Relaxed surfaces of MgMo2O7 (Pa-3)

Miller indices refer to the conventional cell with roughly a = 9.0 Å. A slab's termination, or an adsorbate's site, needn't be the most stable one. Unless it was free, the lattice is the bulk crystal's, which may come from another functional.

A (100) slab (8 Mg, 16 Mo and 56 O atoms), relaxed in r2SCAN:
80
Lattice="8.9376 0 0 0 8.9376 0 0 0 33.4636" pbc="T T F"
O 3.522 0.735 7.359
O 0.947 5.203 7.359
Mo 3.418 1.269 8.954
O 3.903 2.951 9.035
Mo 1.051 5.737 8.954
O 0.566 7.42 9.035
O 1.776 1.079 9.532
O 2.693 5.548 9.532
O 4.571 0.222 10.06
O 8.835 4.691 10.06
Mg 0.173 0.07 10.165
Mg 4.296 4.538 10.165
O 8.242 1.854 10.557
O 6.13 3.727 10.577
O 5.165 6.323 10.557
O 7.277 8.195 10.577
Mo 7.796 3.478 10.989
Mo 5.61 7.947 10.989
O 3.534 3.952 11.923
O 0.934 8.421 11.923
O 8.009 3.7 12.701
O 5.398 8.169 12.701
O 3.914 1.611 13.48
Mo 3.38 3.259 13.506
O 0.555 6.08 13.48
Mo 1.089 7.728 13.506
O 1.713 3.315 13.964
O 2.756 7.784 13.964
Mg 8.909 4.323 14.439
Mg 4.497 8.791 14.439
O 4.412 4.267 14.705
O 0.057 8.736 14.705
O 6.228 0.764 15.105
O 7.178 5.233 15.105
O 8.344 2.599 15.448
O 5.062 7.068 15.448
Mo 7.861 0.949 15.66
Mo 5.546 5.418 15.66
O 3.481 0.55 16.12
O 0.988 5.019 16.12
O 7.95 0.55 17.343
O 5.457 5.019 17.343
Mo 3.392 0.949 17.803
Mo 1.077 5.418 17.803
O 3.875 2.599 18.015
O 0.594 7.068 18.015
O 1.76 0.764 18.359
O 2.709 5.233 18.359
O 8.88 4.267 18.759
O 4.526 8.736 18.759
Mg 4.44 4.323 19.025
Mg 0.029 8.791 19.025
O 6.182 3.315 19.5
O 7.224 7.784 19.5
O 8.383 1.611 19.984
Mo 7.848 3.259 19.958
O 5.024 6.08 19.984
Mo 5.558 7.728 19.958
O 3.54 3.7 20.762
O 0.929 8.169 20.762
O 8.003 3.952 21.54
O 5.403 8.421 21.54
Mo 3.327 3.478 22.475
Mo 1.142 7.947 22.475
O 3.773 1.854 22.907
O 1.661 3.727 22.886
O 0.696 6.323 22.907
O 2.808 8.195 22.886
Mg 4.642 0.07 23.298
Mg 8.765 4.538 23.298
O 0.103 0.222 23.404
O 4.366 4.691 23.404
O 6.245 1.079 23.931
O 7.161 5.548 23.931
O 8.372 2.951 24.429
O 5.035 7.42 24.429
Mo 7.886 1.269 24.51
Mo 5.52 5.737 24.51
O 7.991 0.735 26.105
O 5.415 5.203 26.105
